Relaxed structures: Fd-3m PrMg2(110) on I-42d AgInS2(101)

2 cells of PrMg2(110) on 3 of AgInS2(101), with [1-12] along [1-3-1]; the film is strained by +3.1% and +1.5% in the plane and −1.5% along its normal. The learned potential PET-MAD placed the film on the substrate, for up to three pairs of terminations. DFT then relaxed up to 6 Å on each side of the interface, with the rest of the substrate held and the rest of the film rigid, and the same atoms of each slab alone.

The interface (30 Ag, 30 In, 32 Mg, 16 Pr and 60 S atoms), relaxed in r2SCAN+rVV10:
168
Lattice="8.8153 6.3365 0 -8.8153 6.3365 0 0 0 50.4" pbc="T T F"
S -6.958 7.356 6.823
S -1.082 7.356 6.823
S 4.795 7.356 6.823
Ag -2.833 5.902 7.438
Ag 3.044 5.902 7.438
Ag 0.106 12.238 7.438
Ag 0.291 2.361 8.176
Ag -2.648 8.698 8.176
Ag 3.229 8.698 8.176
S -4.55 4.72 8.555
S 1.327 4.72 8.555
S -1.611 11.057 8.555
In -5.962 6.768 8.963
In -0.085 6.768 8.963
In 5.792 6.768 8.963
S -1.586 2.314 9.765
S -4.524 8.65 9.765
S 1.353 8.65 9.765
In -2.938 4.29 10.411
In 2.939 4.29 10.411
In 0.001 10.626 10.411
S -7.326 6.169 10.975
S -1.449 6.169 10.975
S 4.428 6.169 10.975
Ag 0 1.772 11.692
Ag -2.938 8.108 11.692
Ag 2.938 8.108 11.692
S -4.348 3.697 12.342
S 1.529 3.696 12.342
S -1.409 10.033 12.342
Ag -5.877 5.621 12.993
Ag 0 5.621 12.993
Ag 5.877 5.621 12.993
S -1.469 1.238 13.697
S -4.408 7.574 13.697
S 1.469 7.574 13.697
In -2.938 3.134 14.295
In 2.938 3.134 14.295
In 0 9.471 14.295
S -1.529 5.059 14.946
S 4.348 5.059 14.946
S 1.409 11.396 14.946
In 0 0.647 15.597
In -2.938 6.984 15.597
In 2.938 6.984 15.597
S 1.469 2.544 16.194
S -1.469 8.881 16.194
S 4.408 8.881 16.194
Ag -5.877 4.497 16.898
Ag 0 4.497 16.898
Ag 5.877 4.497 16.898
S -4.348 6.422 17.549
S 1.529 6.422 17.549
S 7.406 6.422 17.549
Ag -5.877 8.347 18.2
Ag 0 8.347 18.2
Ag 5.877 8.347 18.2
S -1.469 3.963 18.904
S 4.408 3.963 18.904
S 1.469 10.299 18.904
In -2.938 5.86 19.502
In 2.938 5.86 19.502
In 0 12.196 19.502
S 1.409 1.448 20.153
S -1.529 7.785 20.153
S 4.348 7.785 20.153
In 0 3.373 20.803
In -2.938 9.709 20.803
In 2.938 9.709 20.803
S -4.408 5.27 21.401
S 1.469 5.27 21.401
S -1.469 11.606 21.401
Ag -5.877 7.222 22.105
Ag 0 7.222 22.105
Ag 5.877 7.222 22.105
S -1.409 2.811 22.756
S -4.348 9.147 22.756
S 1.529 9.147 22.756
Ag -2.938 4.735 23.407
Ag 2.938 4.735 23.407
Ag 0 11.072 23.407
S -7.346 6.688 24.111
S -1.469 6.688 24.111
S 4.408 6.688 24.111
In 0 2.248 24.709
In -2.938 8.585 24.709
In 2.938 8.585 24.709
S -4.468 4.173 25.359
S 1.409 4.173 25.359
S -1.529 10.51 25.359
In -5.877 6.098 26.01
In 0 6.098 26.01
In 5.877 6.098 26.01
S 1.462 8.051 26.634
S -1.416 1.571 26.651
S -4.264 7.85 26.668
Ag 3.214 3.54 27.046
Ag -2.923 3.508 27.235
Ag -0.031 10.039 27.438
S 4.15 5.774 27.724
S -1.402 5.539 27.978
S -7.226 5.546 28.05
Ag 3.305 8.114 28.582
S 1.349 2.915 28.693
Ag -0.298 0.812 28.932
Ag -3.123 7.125 28.959
S -1.845 9.351 29.115
S -3.806 3.431 29.612
In 5.359 4.787 29.561
In 0.336 4.944 29.63
In -6.082 4.446 30.144
S 1.726 6.867 30.321
S 6.648 6.672 30.629
In 1.944 1.906 30.849
S -4.786 6.713 30.778
Pr 0.125 9.04 30.973
S 3.812 4.224 31.474
In 4.948 8.302 31.706
S -0.444 4.247 31.937
S 0.171 11.554 32.319
Pr -3.033 5.225 32.396
Mg 2.664 6.387 32.602
Pr -0.667 1.562 32.846
Pr 6.165 4.617 32.985
Mg -6.311 6.343 33.147
Mg 2.755 9.645 33.213
Mg 2.49 3.281 33.413
In -1.19 7.962 33.73
Mg 0.23 5.081 34.307
Mg 4.782 7.85 34.512
Mg -4.12 7.99 34.673
Mg 0.425 10.964 34.678
Mg -1.863 3.244 35.956
Mg 6.951 6.387 36.03
Pr 1.359 7.939 35.958
Pr -5.126 4.803 36.063
Pr 3.592 4.9 36.098
Mg -1.972 6.36 36.089
Pr 1.398 1.665 36.163
Mg -1.934 9.602 36.185
Mg 0.258 4.854 37.525
Mg -4.111 8.007 37.639
Mg 4.721 8.009 37.55
Mg 0.282 11.161 37.599
Pr -0.803 1.668 39.141
Mg 2.469 3.25 39.09
Pr -3.075 4.833 39.143
Pr 5.74 4.833 39.143
Mg -6.347 6.417 39.087
Mg 2.468 6.417 39.087
Pr -0.803 8.004 39.141
Mg 2.469 9.587 39.09
Mg 0.274 4.832 40.608
Mg -4.154 8 40.607
Mg 4.661 8 40.607
Mg 0.274 11.169 40.608
Pr 1.348 1.661 42.09
Pr -5.233 4.837 42.088
Pr 3.582 4.837 42.088
Pr 1.348 7.998 42.09
Mg -1.941 3.25 42.158
Mg -1.942 6.417 42.162
Mg 6.873 6.417 42.162
Mg -1.941 9.586 42.158
Mg 0.438 4.828 43.579
Mg -4.322 8 43.583
Mg 4.494 8 43.583
Mg 0.438 11.165 43.579

The strained slab of Fd-3m PrMg2(110) alone (32 Mg and 16 Pr atoms), relaxed in r2SCAN+rVV10:
48
Lattice="8.8153 6.3365 0 -8.8153 6.3365 0 0 0 24" pbc="T T F"
Mg 2.553 3.383 6.819
Mg -6.263 6.551 6.82
Mg 2.553 6.551 6.82
Mg 2.553 9.719 6.82
Pr -0.682 1.799 6.89
Pr -3.029 4.966 6.888
Pr 5.787 4.966 6.888
Pr -0.682 8.136 6.889
Mg 0.267 4.967 8.066
Mg -3.977 8.135 8.067
Mg 4.839 8.134 8.066
Mg 0.267 11.303 8.067
Pr 1.408 1.799 9.668
Mg -1.855 3.382 9.72
Pr -5.113 4.967 9.67
Pr 3.703 4.966 9.669
Mg -1.854 6.551 9.719
Mg 6.961 6.551 9.719
Pr 1.404 8.135 9.667
Mg -1.855 9.719 9.719
Mg 0.358 4.966 11.174
Mg -4.067 8.134 11.175
Mg 4.748 8.134 11.175
Mg 0.358 11.303 11.174
Mg 2.553 3.383 12.7
Mg -6.263 6.55 12.697
Mg 2.552 6.55 12.697
Mg 2.553 9.72 12.7
Pr -0.719 1.801 12.75
Pr -2.991 4.966 12.753
Pr 5.824 4.966 12.753
Pr -0.719 8.137 12.75
Mg 0.358 4.965 14.217
Mg -4.071 8.133 14.217
Mg 4.745 8.133 14.217
Mg 0.358 11.302 14.217
Pr 1.432 1.794 15.699
Pr -5.149 4.97 15.698
Pr 3.666 4.97 15.698
Pr 1.432 8.131 15.699
Mg -1.857 3.383 15.768
Mg -1.858 6.55 15.772
Mg 6.957 6.549 15.772
Mg -1.857 9.719 15.768
Mg 0.522 4.961 17.188
Mg -4.238 8.132 17.193
Mg 4.578 8.132 17.193
Mg 0.522 11.298 17.188

The interface (30 Ag, 30 In, 32 Mg, 16 Pr and 60 S atoms), relaxed in r2SCAN+rVV10:
168
Lattice="8.8153 6.3365 0 -8.8153 6.3365 0 0 0 50.4" pbc="T T F"
S -6.958 7.356 7.196
S -1.082 7.356 7.196
S 4.795 7.356 7.196
Ag -2.833 5.902 7.811
Ag 3.044 5.902 7.811
Ag 0.106 12.238 7.811
Ag 0.291 2.361 8.549
Ag -2.648 8.698 8.549
Ag 3.229 8.698 8.549
S -4.55 4.72 8.928
S 1.327 4.72 8.928
S -1.611 11.057 8.928
In -5.962 6.768 9.335
In -0.085 6.768 9.335
In 5.792 6.768 9.335
S -1.586 2.314 10.138
S -4.524 8.65 10.138
S 1.353 8.65 10.138
In -2.938 4.29 10.784
In 2.939 4.29 10.784
In 0.001 10.626 10.784
S -7.326 6.169 11.348
S -1.449 6.169 11.348
S 4.428 6.169 11.348
Ag 0 1.772 12.065
Ag -2.938 8.108 12.065
Ag 2.938 8.108 12.065
S -4.348 3.697 12.715
S 1.529 3.696 12.715
S -1.409 10.033 12.715
Ag -5.877 5.621 13.366
Ag 0 5.621 13.366
Ag 5.877 5.621 13.366
S -1.469 1.238 14.07
S -4.408 7.574 14.07
S 1.469 7.574 14.07
In -2.938 3.134 14.668
In 2.938 3.134 14.668
In 0 9.471 14.668
S -1.529 5.059 15.319
S 4.348 5.059 15.319
S 1.409 11.396 15.319
In 0 0.647 15.97
In -2.938 6.984 15.97
In 2.938 6.984 15.97
S 1.469 2.544 16.567
S -1.469 8.881 16.567
S 4.408 8.881 16.567
Ag -5.877 4.497 17.271
Ag 0 4.497 17.271
Ag 5.877 4.497 17.271
S -4.348 6.422 17.922
S 1.529 6.422 17.922
S 7.406 6.422 17.922
Ag -5.877 8.347 18.573
Ag 0 8.347 18.573
Ag 5.877 8.347 18.573
S -1.469 3.963 19.277
S 4.408 3.963 19.277
S 1.469 10.299 19.277
In -2.938 5.86 19.875
In 2.938 5.86 19.875
In 0 12.196 19.875
S 1.409 1.448 20.526
S -1.529 7.785 20.526
S 4.348 7.785 20.526
In 0 3.373 21.177
In -2.938 9.709 21.177
In 2.938 9.709 21.177
S -4.408 5.27 21.774
S 1.469 5.27 21.774
S -1.469 11.606 21.774
Ag -5.877 7.222 22.478
Ag 0 7.222 22.478
Ag 5.877 7.222 22.478
S -1.409 2.811 23.129
S -4.348 9.147 23.129
S 1.529 9.147 23.129
Ag -2.938 4.735 23.78
Ag 2.938 4.735 23.78
Ag 0 11.072 23.78
S -7.346 6.688 24.484
S -1.469 6.688 24.484
S 4.408 6.688 24.484
In 0 2.248 25.081
In -2.938 8.585 25.081
In 2.938 8.585 25.081
S -4.468 4.173 25.732
S 1.409 4.173 25.732
S -1.529 10.51 25.732
In -5.877 6.098 26.383
In 0 6.098 26.383
In 5.877 6.098 26.383
S -1.413 1.629 27.013
S -4.387 7.975 26.998
S 1.415 8.059 26.968
Ag 3.06 3.699 27.637
Ag -3.149 3.377 27.739
Ag -0.173 9.965 27.84
S -1.555 5.455 28.215
S -7.129 5.294 28.355
S 4.609 5.536 28.391
Ag 3.427 7.754 28.474
Ag 0.152 0.875 28.96
Ag -3.193 7.269 29.205
S 1.58 2.906 29.618
S -1.756 9.337 29.799
In 0.105 4.835 29.861
In 6.778 5.803 29.889
In -5.1 5.434 30.024
S -4.01 2.929 30.132
S 1.496 6.9 30.396
In -0.051 8.675 31.514
In 3.587 7.806 31.875
In 2.337 2.992 32.052
S -1.051 5.01 32.138
S 1.813 10.807 32.147
S 4.843 5.393 32.195
Mg -2.719 9.675 32.169
Mg -2.874 3.333 32.348
S -1.143 1.576 32.397
S -4.19 7.782 32.361
Mg 1.074 6.278 32.836
Mg -7.94 6.613 32.78
Pr -2.27 6.674 34.092
Mg -5.43 4.811 34.207
Pr 0.193 3.277 34.329
Mg 3.349 4.892 34.337
Pr 6.486 6.382 34.323
Mg -5.499 7.992 34.508
Pr 0.228 9.721 34.513
Mg 3.363 8.07 34.651
Mg -3.203 3.387 35.697
Mg 1.111 6.499 35.82
Mg -3.191 9.636 35.824
Mg -7.686 6.475 35.854
Pr 2.326 3.345 37.34
Mg -1.055 4.897 37.329
Mg -1.049 1.768 37.365
Pr -4.349 6.402 37.351
Pr 4.496 6.492 37.422
Mg -1.069 8.051 37.38
Pr 2.249 9.672 37.4
Mg -1.06 11.251 37.442
Mg -3.264 3.323 38.881
Mg -7.672 6.49 38.877
Mg 1.143 6.49 38.877
Mg -3.264 9.66 38.881
Mg -5.468 4.908 40.335
Mg 3.347 4.908 40.335
Mg -5.468 8.073 40.331
Mg 3.347 8.073 40.331
Pr 0.149 3.322 40.475
Pr -2.271 6.492 40.477
Pr 6.544 6.492 40.477
Pr 0.149 9.658 40.475
Mg -3.337 3.323 41.965
Mg -7.599 6.491 41.966
Mg 1.216 6.491 41.966
Mg -3.337 9.66 41.965
Pr 2.13 3.321 43.137
Pr -4.252 6.491 43.133
Pr 4.564 6.491 43.133
Pr 2.13 9.657 43.137
Mg -1.06 1.739 43.264
Mg -1.061 4.909 43.258
Mg -1.06 8.076 43.264
Mg -1.061 11.246 43.258

The strained slab of Fd-3m PrMg2(110) alone (32 Mg and 16 Pr atoms), relaxed in r2SCAN+rVV10:
48
Lattice="8.8153 6.3365 0 -8.8153 6.3365 0 0 0 24" pbc="T T F"
Mg -3.079 3.326 6.795
Mg -7.962 6.499 6.794
Mg 0.853 6.495 6.793
Mg -3.082 9.661 6.796
Mg -5.52 4.911 8.176
Mg 3.295 4.911 8.177
Mg -5.521 8.079 8.178
Mg 3.294 8.079 8.177
Pr -0.038 3.326 8.387
Pr -2.187 6.494 8.384
Pr 6.626 6.494 8.386
Pr -0.039 9.663 8.385
Mg -3.31 3.327 9.769
Mg -7.729 6.496 9.769
Mg 1.085 6.496 9.767
Mg -3.309 9.663 9.77
Pr 2.18 3.329 11.214
Pr -4.402 6.494 11.215
Pr 4.414 6.496 11.215
Pr 2.178 9.665 11.213
Mg -1.111 1.744 11.355
Mg -1.112 4.912 11.355
Mg -1.111 8.079 11.355
Mg -1.112 11.248 11.355
Mg -3.313 3.328 12.805
Mg -7.721 6.494 12.801
Mg 1.094 6.494 12.801
Mg -3.313 9.664 12.805
Mg -5.518 4.912 14.259
Mg 3.298 4.912 14.259
Mg -5.517 8.078 14.256
Mg 3.298 8.078 14.256
Pr 0.1 3.327 14.399
Pr -2.321 6.497 14.402
Pr 6.495 6.497 14.402
Pr 0.1 9.663 14.399
Mg -3.386 3.328 15.89
Mg -7.648 6.495 15.891
Mg 1.167 6.495 15.891
Mg -3.386 9.664 15.89
Pr 2.08 3.325 17.061
Pr -4.301 6.496 17.057
Pr 4.515 6.496 17.057
Pr 2.08 9.662 17.061
Mg -1.109 1.744 17.188
Mg -1.11 4.914 17.182
Mg -1.109 8.08 17.188
Mg -1.11 11.25 17.182

The interface (30 Ag, 30 In, 32 Mg, 16 Pr and 60 S atoms), relaxed in r2SCAN+rVV10:
168
Lattice="8.8153 6.3365 0 -8.8153 6.3365 0 0 0 50.4" pbc="T T F"
S -6.958 7.356 6.552
S -1.082 7.356 6.552
S 4.795 7.356 6.552
Ag -2.833 5.902 7.166
Ag 3.044 5.902 7.166
Ag 0.106 12.238 7.166
Ag 0.291 2.361 7.904
Ag -2.648 8.698 7.904
Ag 3.229 8.698 7.904
S -4.55 4.72 8.283
S 1.327 4.72 8.283
S -1.611 11.057 8.283
In -5.962 6.768 8.691
In -0.085 6.768 8.691
In 5.792 6.768 8.691
S -1.586 2.314 9.493
S -4.524 8.65 9.493
S 1.353 8.65 9.493
In -2.938 4.29 10.139
In 2.939 4.29 10.139
In 0.001 10.626 10.139
S -7.326 6.169 10.703
S -1.449 6.169 10.703
S 4.428 6.169 10.703
Ag 0 1.772 11.42
Ag -2.938 8.108 11.42
Ag 2.938 8.108 11.42
S -4.348 3.697 12.071
S 1.529 3.696 12.071
S -1.409 10.033 12.071
Ag -5.877 5.621 12.722
Ag 0 5.621 12.722
Ag 5.877 5.621 12.722
S -1.469 1.238 13.426
S -4.408 7.574 13.426
S 1.469 7.574 13.426
In -2.938 3.134 14.023
In 2.938 3.134 14.023
In 0 9.471 14.023
S -1.529 5.059 14.674
S 4.348 5.059 14.674
S 1.409 11.396 14.674
In 0 0.647 15.325
In -2.938 6.984 15.325
In 2.938 6.984 15.325
S 1.469 2.544 15.923
S -1.469 8.881 15.923
S 4.408 8.881 15.923
Ag -5.877 4.497 16.627
Ag 0 4.497 16.627
Ag 5.877 4.497 16.627
S -4.348 6.422 17.278
S 1.529 6.422 17.278
S 7.406 6.422 17.278
Ag -5.877 8.347 17.928
Ag 0 8.347 17.928
Ag 5.877 8.347 17.928
S -1.469 3.963 18.632
S 4.408 3.963 18.632
S 1.469 10.299 18.632
In -2.938 5.86 19.23
In 2.938 5.86 19.23
In 0 12.196 19.23
S 1.409 1.448 19.881
S -1.529 7.785 19.881
S 4.348 7.785 19.881
In 0 3.373 20.532
In -2.938 9.709 20.532
In 2.938 9.709 20.532
S -4.408 5.27 21.129
S 1.469 5.27 21.129
S -1.469 11.606 21.129
Ag -5.877 7.222 21.833
Ag 0 7.222 21.833
Ag 5.877 7.222 21.833
S -1.409 2.811 22.484
S -4.348 9.147 22.484
S 1.529 9.147 22.484
Ag -2.938 4.735 23.135
Ag 2.938 4.735 23.135
Ag 0 11.072 23.135
S -7.346 6.688 23.839
S -1.469 6.688 23.839
S 4.408 6.688 23.839
In 0 2.248 24.437
In -2.938 8.585 24.437
In 2.938 8.585 24.437
S -4.468 4.173 25.088
S 1.409 4.173 25.088
S -1.529 10.51 25.088
In -5.877 6.098 25.739
In 0 6.098 25.739
In 5.877 6.098 25.739
S -4.409 8.014 26.331
S -1.419 1.604 26.371
S 1.563 7.893 26.408
Ag 2.954 3.627 27.049
Ag -2.795 3.658 26.985
Ag -0.047 9.744 26.984
S -7.498 5.561 27.536
S -1.41 5.597 27.667
S 4.528 5.51 27.763
Ag -2.623 7.767 28.159
Ag -0.054 1.232 28.569
Ag 2.609 7.124 28.665
S 4.371 9.069 28.726
S 1.284 3.363 28.926
In -5.823 4.694 29.071
S -1.143 9.401 29.292
In 6.088 4.893 29.559
S -4.453 6.664 29.702
In -0.632 4.877 30.024
In 2.335 1.81 30.501
S 7.185 6.941 30.522
S 1.498 7.102 30.97
In 5.237 8.754 31.075
S 4.477 3.925 31.323
S 1.731 10.775 31.281
In -0.667 8.867 31.781
Mg -5.063 5.917 31.948
Mg 3.547 6.111 31.87
Pr -8.571 6.413 32.701
S 0.172 2.951 32.751
Pr 0.269 5.76 33.136
Pr 2.756 9.04 33.267
Mg 5.984 4.363 33.382
Mg -2.964 4.279 33.518
Pr 2.877 2.8 33.554
Mg -2.793 7.348 33.59
Mg 5.768 7.443 33.66
Mg -0.64 9.092 34.815
Mg 3.601 5.884 34.911
Mg -5.134 5.96 34.896
Mg -0.774 2.713 35.007
Pr 7.076 5.85 36.296
Mg 1.488 7.508 36.338
Mg 1.5 10.689 36.334
Mg 1.504 1.147 36.426
Mg 1.517 4.322 36.496
Pr -1.698 5.902 36.514
Pr -3.997 9.089 36.482
Pr 4.752 9.142 36.49
Mg -0.7 2.758 37.93
Mg -5.108 5.929 37.935
Mg 3.707 5.929 37.935
Mg -0.7 9.095 37.93
Mg -2.926 4.355 39.425
Mg 5.889 4.355 39.425
Mg -2.927 7.501 39.429
Mg 5.888 7.501 39.429
Pr 0.348 5.932 39.464
Pr 0.348 12.268 39.464
Pr 2.689 2.76 39.585
Pr 2.689 9.096 39.585
Mg -0.784 2.76 40.92
Mg -0.784 9.096 40.92
Mg -5.119 5.929 41.067
Mg 3.696 5.929 41.067
Pr -4.117 9.1 42.301
Pr 4.699 9.1 42.301
Mg 1.384 1.188 42.444
Mg 1.385 4.335 42.445
Pr -1.801 5.925 42.406
Pr 7.014 5.925 42.406
Mg 1.384 7.525 42.444
Mg 1.385 10.672 42.445
Mg -1.01 2.763 43.853
Mg -1.01 9.099 43.853

The strained slab of Fd-3m PrMg2(110) alone (32 Mg and 16 Pr atoms), relaxed in r2SCAN+rVV10:
48
Lattice="8.8153 6.3365 0 -8.8153 6.3365 0 0 0 25.6" pbc="T T F"
Mg -5.364 5.911 6.858
Mg 3.451 5.911 6.858
Pr 2.511 2.743 8.335
Mg -3.029 4.328 8.264
Mg 5.787 4.328 8.265
Mg -3.029 7.494 8.265
Mg 5.787 7.494 8.265
Pr 2.511 9.079 8.335
Pr 0.307 5.91 8.462
Pr 0.308 12.247 8.462
Mg -0.789 2.742 9.67
Mg -0.788 9.079 9.67
Mg -5.272 5.911 9.808
Mg 3.543 5.911 9.808
Pr -1.88 5.91 11.217
Pr 6.935 5.91 11.217
Pr -4.179 9.079 11.227
Pr 4.636 9.079 11.227
Mg 1.384 1.177 11.316
Mg 1.384 4.309 11.316
Mg 1.384 7.513 11.316
Mg 1.383 10.645 11.316
Mg -0.808 2.741 12.788
Mg -5.216 5.911 12.792
Mg 3.599 5.911 12.792
Mg -0.808 9.077 12.788
Mg -3.034 4.337 14.283
Mg 5.781 4.337 14.283
Pr 0.24 5.914 14.321
Mg -3.035 7.484 14.287
Mg 5.781 7.484 14.287
Pr 0.24 12.251 14.321
Pr 2.582 2.742 14.442
Pr 2.582 9.079 14.442
Mg -0.891 2.742 15.777
Mg -0.891 9.079 15.777
Mg -5.226 5.912 15.924
Mg 3.589 5.912 15.924
Pr -4.224 9.083 17.158
Pr 4.591 9.083 17.158
Mg 1.277 1.171 17.302
Mg 1.277 4.318 17.303
Pr -1.909 5.908 17.263
Pr 6.907 5.908 17.263
Mg 1.277 7.507 17.302
Mg 1.277 10.654 17.303
Mg -1.118 2.745 18.71
Mg -1.118 9.082 18.71
